Relaxed structures: F-43m BeSe(100) on R-3c Al2O3(11-23)

6 cells of BeSe(100) on 2 of Al2O3(11-23), with [010] along [01-1-1]; the film is strained by +3.7% and −1.9% in the plane and −0.6% along its normal. The learned potential PET-MAD placed the film on the substrate, for up to three pairs of terminations. DFT then relaxed up to 6 Å on each side of the interface, with the rest of the substrate held and the rest of the film rigid, and the same atoms of each slab alone.

The interface (64 Al, 42 Be, 96 O and 42 Se atoms), relaxed in r2SCAN+rVV10:
244
Lattice="5.1145 0 0 -0.7048 15.8492 0 0 0 48" pbc="T T F"
Al 4.416 0.338 7.436
O 2.74 0.616 7.446
Al 1.506 8.262 7.436
O -0.17 8.541 7.446
O 3.431 3.357 7.605
O 4.097 5.739 7.63
O 0.522 11.281 7.605
O 1.187 13.664 7.63
O 1.076 3.881 7.716
O 3.28 11.805 7.716
Al 2.481 4.957 7.79
Al -0.429 12.882 7.79
O 0.41 1.463 7.943
Al 2.046 2.3 7.93
O 1.599 6.601 7.862
O 2.614 9.388 7.943
Al 4.251 10.224 7.93
O 3.804 14.526 7.862
Al 4.71 4.222 8.621
Al 4.776 6.993 8.644
Al 1.8 12.147 8.621
Al 1.866 14.917 8.644
O 2.776 4.918 9.614
O -0.134 12.842 9.614
Al 0.255 1.388 9.803
O 2.009 2.165 9.772
O 3.492 7.645 9.752
Al 2.459 9.313 9.803
O 4.213 10.089 9.772
O 0.582 15.57 9.752
O 3.901 0.231 9.876
O 0.283 5.72 9.918
O 0.991 8.155 9.876
O 2.488 13.644 9.918
Al 2.025 6.515 9.997
Al 4.23 14.44 9.997
O 4.568 3.009 10.091
O 1.658 10.933 10.091
Al 2.791 3.528 10.759
Al -0.119 11.452 10.759
Al 2.469 0.737 10.988
Al 4.674 8.662 10.988
O 0.639 1.24 11.652
O 2.844 9.165 11.652
O 1.324 4.016 11.81
Al 0.209 5.634 11.811
O 1.999 6.443 11.81
O 3.529 11.941 11.81
Al 2.414 13.559 11.811
O 4.204 14.368 11.81
O 3.206 2.07 12.044
Al -0.119 2.879 12.043
O 3.881 4.497 12.044
O 0.296 9.994 12.044
Al 2.086 10.804 12.043
O 0.971 12.421 12.044
O 4.556 7.27 12.213
O 1.647 15.195 12.213
Al 2.766 7.768 12.851
Al -0.143 15.693 12.851
Al 2.439 5.013 13.084
Al -0.471 12.938 13.084
O 0.649 5.512 13.722
O 2.853 13.436 13.722
O 4.233 0.361 13.891
Al 3.119 1.978 13.892
O 4.909 2.788 13.891
O 1.324 8.285 13.891
Al 0.209 9.903 13.892
O 1.999 10.712 13.891
O 1.676 0.841 14.125
O 3.206 6.339 14.125
Al -0.119 7.148 14.124
O 3.881 8.766 14.125
O 0.296 14.263 14.125
Al 2.086 15.073 14.124
O 2.352 3.615 14.294
O 4.556 11.539 14.294
Al 0.561 4.113 14.932
Al 2.766 12.037 14.932
Al 0.234 1.358 15.164
Al 2.439 9.283 15.164
O 3.558 1.856 15.802
O 0.649 9.781 15.802
O 4.233 4.63 15.971
Al 3.119 6.247 15.972
O -0.206 7.057 15.971
O 1.324 12.554 15.971
Al 0.209 14.172 15.972
O 1.999 14.981 15.971
O 1.001 2.683 16.206
Al 2.791 3.493 16.205
O 1.676 5.11 16.206
O 3.206 10.608 16.206
Al -0.119 11.417 16.205
O 3.881 13.035 16.206
O 2.351 7.884 16.375
O -0.558 15.808 16.375
Al 3.471 0.457 17.012
Al 0.561 8.382 17.012
Al 0.234 5.627 17.245
Al 2.439 13.552 17.245
O 3.558 6.125 17.883
O 0.649 14.05 17.883
O 2.029 0.974 18.052
Al 0.914 2.592 18.053
O 2.704 3.401 18.052
O 4.234 8.899 18.052
Al 3.119 10.516 18.053
O -0.206 11.326 18.052
O 4.589 1.45 18.303
O 0.993 6.951 18.282
Al 2.789 7.764 18.284
O 1.681 9.386 18.282
O 3.208 14.89 18.295
Al -0.123 15.681 18.291
O 2.371 12.158 18.446
O 0.145 4.218 18.455
Al 3.46 4.747 19.102
Al 0.571 12.643 19.09
Al 3.14 1.968 19.331
Al 0.236 9.895 19.338
O 1.357 2.461 19.996
O 3.586 10.387 20.006
O 2.022 5.241 20.134
Al 0.926 6.87 20.139
O 2.676 7.641 20.115
O 4.24 13.208 20.116
Al 3.126 14.792 20.149
O -0.222 15.608 20.181
O 1.024 11.235 20.331
Al 2.823 12.037 20.325
O 1.688 13.691 20.328
O 3.926 3.273 20.364
Al 0.593 4.127 20.35
O 4.602 5.712 20.371
O 0.155 8.528 20.522
O 3.052 0.572 20.606
Al 1.258 1.065 21.2
Al 3.378 8.949 21.207
Al 0.274 14.123 21.399
Al 3.215 6.287 21.48
O 2.728 11.989 22.111
Al 3.791 3.246 22.173
O 0.501 3.994 22.244
O 1.369 6.715 22.153
O 2.001 9.451 22.172
Al 1.149 11.124 22.185
O 3.569 14.643 22.206
O 4.923 1.604 22.323
O 3.987 7.639 22.347
Al 0.542 8.372 22.415
Al 3.464 0.442 22.534
O 2.36 2.093 22.521
O 0.243 12.718 22.523
O 0.994 15.442 22.522
O 3.067 4.799 22.559
O -0.134 10.11 22.96
Be 0.911 2.618 23.063
Al 3.713 12.97 23.125
Al 1.469 5.245 23.242
Be 0.783 15.205 24.046
Be 0.442 10.031 24.38
Se 2.889 0.546 25.105
Se 0.115 3.208 25.062
Se 2.173 11.207 25.099
Se -0.471 13.857 25.201
Se 2.441 6.029 25.251
Se -0.273 8.325 25.306
Be 3.74 4.599 26.339
Be 1.362 1.953 26.37
Be 3.508 9.765 26.409
Be 0.924 12.425 26.45
Be 1.113 7.183 26.543
Be 3.324 15.111 26.493
Se 0.179 0.589 27.715
Se 2.609 3.204 27.687
Se -0.372 11.149 27.711
Se 2.095 13.786 27.749
Se -0.133 5.819 27.759
Se 2.336 8.517 27.8
Be 3.92 1.903 28.974
Be 1.236 4.528 28.971
Be 3.679 7.171 28.998
Be 0.988 9.826 28.991
Be 3.442 12.455 28.992
Be 0.765 15.11 28.999
Se 2.69 0.574 30.292
Se 0.016 3.216 30.292
Se 2.455 5.857 30.292
Se -0.219 8.499 30.292
Se 2.22 11.14 30.292
Se -0.454 13.782 30.292
Be 1.353 1.895 31.552
Be 3.793 4.536 31.552
Be 1.118 7.178 31.552
Be 3.558 9.819 31.552
Be 0.883 12.461 31.552
Be 3.323 15.102 31.552
Se 0.133 0.574 32.854
Se 2.573 3.216 32.854
Se -0.102 5.857 32.854
Se 2.338 8.499 32.854
Se -0.337 11.14 32.854
Se 2.103 13.782 32.854
Be 3.91 1.895 34.114
Be 1.235 4.536 34.114
Be 3.675 7.178 34.114
Be 1 9.819 34.114
Be 3.44 12.461 34.114
Be 0.765 15.102 34.114
Se 2.69 0.574 35.416
Se 0.016 3.216 35.416
Se 2.455 5.857 35.416
Se -0.219 8.499 35.416
Se 2.22 11.14 35.416
Se -0.454 13.782 35.416
Be 1.354 1.896 36.655
Be 3.793 4.537 36.664
Be 1.119 7.179 36.655
Be 3.558 9.82 36.664
Be 0.884 12.462 36.655
Be 3.323 15.103 36.664
Se 0.139 0.578 37.961
Se 2.571 3.211 37.959
Se -0.096 5.861 37.961
Se 2.336 8.494 37.959
Se -0.331 11.144 37.961
Se 2.101 13.777 37.959
Be 3.909 1.893 39.241
Be 1.236 4.534 39.241
Be 3.674 7.176 39.241
Be 1.001 9.817 39.241
Be 3.439 12.46 39.241
Be 0.766 15.1 39.241
Se 2.783 0.484 40.583
Be 1.353 1.899 40.569
Se -0.084 3.305 40.583
Se 2.548 5.767 40.583
Be 1.118 7.183 40.569
Se -0.318 8.588 40.583
Se 2.313 11.05 40.583
Be 0.883 12.466 40.569
Se -0.553 13.872 40.583

The strained slab of F-43m BeSe(100) alone (42 Be and 42 Se atoms), relaxed in r2SCAN+rVV10:
84
Lattice="5.1145 0 0 -0.7048 15.8492 0 0 0 28.8" pbc="T T F"
Be 1.228 4.53 6.567
Be 0.993 9.813 6.565
Be 0.758 15.096 6.567
Se 2.81 0.696 6.715
Se -0.12 3.081 6.715
Se 2.575 5.978 6.715
Se -0.355 8.364 6.715
Se 2.34 11.261 6.715
Se -0.59 13.648 6.715
Be 1.345 1.888 8.029
Be 3.785 4.53 8.033
Be 1.11 7.171 8.028
Be 3.55 9.813 8.032
Be 0.875 12.454 8.028
Be 3.315 15.096 8.033
Se 0.131 0.563 9.351
Se 2.559 3.213 9.351
Se -0.104 5.847 9.351
Se 2.324 8.496 9.351
Se -0.339 11.129 9.351
Se 2.089 13.779 9.351
Be 3.902 1.888 10.595
Be 1.227 4.529 10.6
Be 3.667 7.171 10.595
Be 0.992 9.812 10.6
Be 3.432 12.454 10.595
Be 0.757 15.095 10.6
Se 2.682 0.567 11.9
Se 0.008 3.208 11.9
Se 2.447 5.85 11.9
Se -0.227 8.491 11.9
Se 2.212 11.133 11.9
Se -0.462 13.774 11.9
Be 1.345 1.887 13.16
Be 3.784 4.528 13.16
Be 1.11 7.17 13.16
Be 3.55 9.811 13.16
Be 0.875 12.453 13.16
Be 3.315 15.095 13.16
Se 0.125 0.567 14.462
Se 2.565 3.208 14.462
Se -0.11 5.85 14.462
Se 2.33 8.491 14.462
Se -0.345 11.133 14.462
Se 2.095 13.774 14.462
Be 3.902 1.887 15.722
Be 1.227 4.528 15.722
Be 3.667 7.17 15.722
Be 0.992 9.811 15.722
Be 3.432 12.453 15.722
Be 0.757 15.095 15.722
Se 2.682 0.567 17.024
Se 0.008 3.208 17.024
Se 2.447 5.85 17.024
Se -0.227 8.491 17.024
Se 2.212 11.133 17.024
Se -0.462 13.774 17.024
Be 1.345 1.888 18.263
Be 3.785 4.53 18.272
Be 1.111 7.171 18.263
Be 3.55 9.813 18.272
Be 0.876 12.454 18.263
Be 3.315 15.096 18.272
Se 0.13 0.57 19.569
Se 2.563 3.203 19.568
Se -0.104 5.853 19.569
Se 2.328 8.486 19.568
Se -0.339 11.136 19.569
Se 2.093 13.77 19.568
Be 3.901 1.886 20.849
Be 1.228 4.526 20.849
Be 3.666 7.169 20.849
Be 0.993 9.81 20.849
Be 3.431 12.452 20.849
Be 0.758 15.093 20.849
Se 2.775 0.477 22.191
Be 1.345 1.892 22.177
Se -0.092 3.298 22.191
Se 2.54 5.76 22.191
Be 1.11 7.175 22.177
Se -0.326 8.581 22.191
Se 2.305 11.043 22.191
Be 0.875 12.458 22.177
Se -0.561 13.864 22.191

The interface (64 Al, 42 Be, 96 O and 42 Se atoms), relaxed in r2SCAN+rVV10:
244
Lattice="5.1145 0 0 -0.7048 15.8492 0 0 0 50.4" pbc="T T F"
Al 4.416 0.338 7.262
O 2.74 0.616 7.271
Al 1.506 8.262 7.262
O -0.17 8.541 7.271
O 3.431 3.357 7.431
O 0.522 11.281 7.431
O 1.076 3.881 7.542
O 4.097 5.739 7.456
O 3.28 11.805 7.542
O 1.187 13.664 7.456
Al 2.481 4.957 7.616
Al -0.429 12.882 7.616
O 1.599 6.601 7.688
O 3.804 14.526 7.688
O 0.41 1.463 7.769
Al 2.046 2.3 7.756
O 2.614 9.388 7.769
Al 4.251 10.224 7.756
Al 4.71 4.222 8.447
Al 1.8 12.147 8.447
Al 4.776 6.993 8.469
Al 1.866 14.917 8.469
O 2.776 4.918 9.44
O -0.134 12.842 9.44
Al 0.255 1.388 9.629
O 2.009 2.165 9.598
O 3.492 7.645 9.577
Al 2.459 9.313 9.629
O 4.213 10.089 9.598
O 0.582 15.57 9.577
O 3.901 0.231 9.702
O 0.283 5.72 9.743
O 0.991 8.155 9.702
O 2.488 13.644 9.743
Al 2.025 6.515 9.822
Al 4.23 14.44 9.822
O 4.568 3.009 9.916
O 1.658 10.933 9.916
Al 2.791 3.528 10.585
Al -0.119 11.452 10.585
Al 2.469 0.737 10.813
Al 4.674 8.662 10.813
O 0.639 1.24 11.478
O 2.844 9.165 11.478
O 1.324 4.016 11.636
Al 0.209 5.634 11.637
O 1.999 6.443 11.636
O 3.529 11.941 11.636
Al 2.414 13.559 11.637
O 4.204 14.368 11.636
O 3.206 2.07 11.87
Al -0.119 2.879 11.869
O 3.881 4.497 11.87
O 0.296 9.994 11.87
Al 2.086 10.804 11.869
O 0.971 12.421 11.87
O 4.556 7.27 12.039
O 1.647 15.195 12.039
Al 2.766 7.768 12.677
Al -0.143 15.693 12.677
Al 2.439 5.013 12.91
Al -0.471 12.938 12.91
O 0.649 5.512 13.547
O 2.853 13.436 13.547
O 4.233 0.361 13.716
Al 3.119 1.978 13.717
O 4.909 2.788 13.716
O 1.324 8.285 13.716
Al 0.209 9.903 13.717
O 1.999 10.712 13.716
Al -0.119 7.148 13.95
Al 2.086 15.073 13.95
O 1.676 0.841 13.951
O 3.206 6.339 13.951
O 3.881 8.766 13.951
O 0.296 14.263 13.951
O 2.352 3.615 14.12
O 4.556 11.539 14.12
Al 0.561 4.113 14.758
Al 2.766 12.037 14.758
Al 0.234 1.358 14.99
Al 2.439 9.283 14.99
O 3.558 1.856 15.628
O 0.649 9.781 15.628
O 4.233 4.63 15.797
Al 3.119 6.247 15.798
O -0.206 7.057 15.797
O 1.324 12.554 15.797
Al 0.209 14.172 15.798
O 1.999 14.981 15.797
O 1.001 2.683 16.031
Al 2.791 3.493 16.03
O 1.676 5.11 16.031
O 3.206 10.608 16.031
Al -0.119 11.417 16.03
O 3.881 13.035 16.031
O 2.351 7.884 16.2
O -0.558 15.808 16.2
Al 3.471 0.457 16.838
Al 0.561 8.382 16.838
Al 0.234 5.627 17.071
Al 2.439 13.552 17.071
O 3.558 6.125 17.709
O 0.649 14.05 17.709
O 2.029 0.974 17.878
Al 0.914 2.592 17.878
O 2.704 3.401 17.878
O 4.234 8.899 17.878
Al 3.119 10.516 17.878
O -0.206 11.326 17.878
O 4.589 1.452 18.113
O 1.024 6.941 18.099
Al 2.805 7.777 18.141
O 1.678 9.38 18.108
O 3.226 14.863 18.095
Al -0.106 15.7 18.15
O 0.16 4.228 18.275
O 2.36 12.153 18.277
Al 3.463 4.725 18.924
Al 0.536 12.659 18.934
Al 3.126 1.941 19.168
Al 0.211 9.869 19.159
O 1.352 2.455 19.838
O 3.546 10.378 19.839
Al 0.977 6.86 19.921
Al 3.157 14.773 19.906
O 2.036 5.242 20.014
O 2.723 7.68 20.011
O 4.219 13.174 20.024
O -0.213 15.596 20.029
Al 2.76 12.011 20.138
O 3.924 3.292 20.158
Al 0.574 4.087 20.154
O 4.634 5.732 20.171
O 0.982 11.217 20.158
O 1.693 13.662 20.179
O 3.122 0.526 20.304
O 0.22 8.468 20.302
Al 1.196 1.188 21.267
Al 3.311 6.348 21.257
Al 3.398 9.135 21.281
Al 0.362 14.259 21.307
Al 3.876 3.149 21.985
O 0.402 4.023 22.032
O 1.405 6.765 22.006
Al 0.945 11.077 21.991
O 2.584 11.93 21.955
Al 3.431 0.465 22.122
Al 0.515 8.409 22.109
O 3.608 14.662 22.116
O 4.838 1.558 22.194
O 1.924 9.484 22.214
O 2.476 2.077 22.287
O 4.019 7.604 22.282
O -0.439 9.996 22.342
O 1.101 15.53 22.284
O 3.149 4.815 22.454
O 0.202 12.73 22.513
Al 1.481 5.153 22.642
Al 3.628 13.017 22.695
Se 2.382 11.911 24.936
Se 2.768 1.264 25.049
Se 2.472 6.491 24.969
Be 3.375 10.843 26.418
Be 3.468 5.511 26.494
Be 1.49 7.497 26.481
Be 1.359 12.876 26.467
Be 3.766 0.321 26.552
Be 1.788 2.189 26.55
Se 2.429 9.187 27.58
Se -0.2 11.819 27.639
Se 0.225 1.245 27.749
Se 2.642 3.881 27.686
Se -0.066 6.529 27.672
Se 2.214 14.466 27.682
Be 1.29 5.192 28.941
Be 3.762 7.886 28.921
Be 1.092 10.467 28.913
Be 3.562 13.146 28.93
Be 4.012 2.589 28.963
Be 0.842 15.75 28.965
Se 2.779 1.245 30.248
Se 2.533 6.543 30.219
Se -0.129 9.176 30.231
Se 2.32 11.803 30.215
Se 0.1 3.895 30.264
Se -0.363 14.441 30.259
Be 1.442 2.567 31.491
Be 3.881 5.209 31.491
Be 1.207 7.85 31.491
Be 3.647 10.492 31.491
Be 0.972 13.133 31.491
Be 3.412 15.775 31.491
Se 0.222 1.247 32.792
Se 2.662 3.888 32.792
Se -0.013 6.53 32.792
Se 2.427 9.171 32.792
Se -0.248 11.813 32.792
Se 2.192 14.454 32.792
Be 3.999 2.567 34.053
Be 1.324 5.209 34.053
Be 3.764 7.85 34.053
Be 1.089 10.492 34.053
Be 3.529 13.133 34.053
Be 0.854 15.775 34.053
Se 2.779 1.247 35.355
Se 0.104 3.888 35.355
Se 2.544 6.53 35.355
Se -0.13 9.171 35.355
Se 2.309 11.813 35.355
Se -0.365 14.454 35.355
Be 1.442 2.567 36.615
Be 3.881 5.209 36.615
Be 1.207 7.85 36.615
Be 3.647 10.492 36.615
Be 0.972 13.133 36.615
Be 3.412 15.775 36.615
Se 0.223 1.246 37.901
Se 2.662 3.887 37.915
Se -0.012 6.529 37.901
Se 2.427 9.17 37.915
Se -0.247 11.812 37.901
Se 2.192 14.453 37.915
Be 4.014 2.546 39.155
Be 1.311 5.23 39.155
Be 3.779 7.83 39.155
Be 1.076 10.513 39.155
Be 3.544 13.113 39.155
Be 0.841 15.796 39.155
Se 2.781 1.246 40.486
Se 0.106 3.887 40.454
Se 2.546 6.529 40.486
Se -0.129 9.171 40.454
Se 2.311 11.812 40.486
Se -0.364 14.454 40.454
Be 1.756 2.904 41.593
Be 3.569 4.869 41.592
Be 1.521 8.187 41.593
Be 3.335 10.152 41.592
Be 1.287 13.47 41.593
Be 3.1 15.436 41.592
Se 2.657 3.893 43.15
Se 2.422 9.176 43.15
Se 2.187 14.459 43.15

The strained slab of F-43m BeSe(100) alone (42 Be and 42 Se atoms), relaxed in r2SCAN+rVV10:
84
Lattice="5.1145 0 0 -0.7048 15.8492 0 0 0 32" pbc="T T F"
Se 2.784 1.213 6.906
Se 2.549 6.496 6.906
Se 2.314 11.779 6.906
Be 3.768 0.243 8.42
Be 1.801 2.183 8.42
Be 3.533 5.526 8.42
Be 1.566 7.466 8.42
Be 3.298 10.809 8.42
Be 1.331 12.749 8.42
Se 0.227 1.214 9.622
Se 2.667 3.855 9.585
Se -0.008 6.497 9.622
Se 2.432 9.138 9.585
Se -0.243 11.78 9.622
Se 2.197 14.421 9.585
Be 4.02 2.558 10.873
Be 1.312 5.151 10.873
Be 3.785 7.841 10.873
Be 1.077 10.434 10.873
Be 3.551 13.124 10.873
Be 0.842 15.717 10.873
Se 2.783 1.213 12.161
Se 0.109 3.854 12.187
Se 2.549 6.496 12.161
Se -0.126 9.138 12.187
Se 2.314 11.779 12.161
Se -0.361 14.421 12.187
Be 1.446 2.533 13.422
Be 3.886 5.175 13.422
Be 1.211 7.816 13.422
Be 3.651 10.458 13.422
Be 0.976 13.099 13.422
Be 3.416 15.741 13.422
Se 0.226 1.213 14.724
Se 2.666 3.854 14.724
Se -0.009 6.496 14.724
Se 2.431 9.138 14.724
Se -0.244 11.779 14.724
Se 2.196 14.421 14.724
Be 4.003 2.533 15.985
Be 1.328 5.175 15.985
Be 3.768 7.816 15.985
Be 1.093 10.458 15.985
Be 3.533 13.099 15.985
Be 0.858 15.741 15.985
Se 2.783 1.213 17.286
Se 0.109 3.854 17.286
Se 2.548 6.496 17.286
Se -0.126 9.138 17.286
Se 2.313 11.779 17.286
Se -0.361 14.421 17.286
Be 1.446 2.533 18.547
Be 3.886 5.175 18.547
Be 1.211 7.816 18.547
Be 3.651 10.458 18.547
Be 0.976 13.099 18.547
Be 3.416 15.741 18.547
Se 0.227 1.212 19.833
Se 2.666 3.853 19.847
Se -0.008 6.495 19.833
Se 2.431 9.137 19.847
Se -0.243 11.778 19.833
Se 2.196 14.42 19.847
Be 4.018 2.513 21.087
Be 1.315 5.196 21.087
Be 3.783 7.796 21.087
Be 1.08 10.479 21.087
Be 3.548 13.079 21.087
Be 0.845 15.762 21.087
Se 2.785 1.212 22.417
Se 0.11 3.854 22.385
Se 2.55 6.495 22.417
Se -0.125 9.137 22.385
Se 2.315 11.778 22.417
Se -0.359 14.42 22.385
Be 1.761 2.87 23.525
Be 3.574 4.836 23.523
Be 1.526 8.153 23.525
Be 3.339 10.119 23.523
Be 1.291 13.437 23.525
Be 3.104 15.402 23.523
Se 2.661 3.859 25.082
Se 2.426 9.142 25.082
Se 2.191 14.425 25.082
